Relaxed surfaces of RbLaRu4As4 (P4/mmm)

Miller indices refer to the conventional cell with roughly a = 4.2 Å, c = 12.2 Å. A slab's termination, or an adsorbate's site, needn't be the most stable one. Unless it was free, the lattice is the bulk crystal's, which may come from another functional.

A (001) slab (8 As, 2 La, 2 Rb and 8 Ru atoms), relaxed in r2SCAN:
20
Lattice="5.8918 0 0 0 5.8918 0 0 0 28.1068" pbc="T T F"
Rb 0 0 8.301
As 2.946 0 10.083
As 0 2.946 10.083
Ru 1.478 1.478 11.344
Ru 4.414 1.478 11.344
Ru 1.478 4.414 11.344
Ru 4.414 4.414 11.344
As 0 0 12.511
As 2.946 2.946 12.521
La 2.946 0 14.053
La 0 2.946 14.053
As 0 0 15.585
As 2.946 2.946 15.596
Ru 1.468 1.468 16.763
Ru 4.424 1.468 16.763
Ru 1.468 4.424 16.763
Ru 4.424 4.424 16.763
As 2.946 0 18.023
As 0 2.946 18.023
Rb 2.946 2.946 19.806

A (001) slab with Rb beyond the crystal's formula (4 As, 1 La, 2 Rb and 4 Ru atoms), relaxed in r2SCAN:
11
Lattice="4.1661 0 0 0 4.1661 0 0 0 28.1068" pbc="T T F"
Rb 0 0 8.214
As 2.083 2.083 10.04
Ru 2.083 0 11.327
Ru 0 2.083 11.327
As 0 0 12.501
La 2.083 2.083 14.053
As 0 0 15.605
Ru 2.083 0 16.78
Ru 0 2.083 16.78
As 2.083 2.083 18.067
Rb 0 0 19.893

A (001) slab with As4LaRu4 beyond the crystal's formula (8 As, 2 La, 1 Rb and 8 Ru atoms), relaxed in r2SCAN:
19
Lattice="4.1661 0 0 0 4.1661 0 0 0 36.0545" pbc="T T F"
As 2.083 2.083 8.05
Ru 2.083 0 9.281
Ru 0 2.083 9.281
As 0 0 10.44
La 2.083 2.083 11.914
As 0 0 13.477
Ru 2.083 0 14.646
Ru 0 2.083 14.646
As 2.083 2.083 15.898
Rb 0 0 18.027
As 2.083 2.083 20.156
Ru 2.083 0 21.408
Ru 0 2.083 21.408
As 0 0 22.578
La 2.083 2.083 24.14
As 0 0 25.614
Ru 2.083 0 26.773
Ru 0 2.083 26.773
As 2.083 2.083 28.005
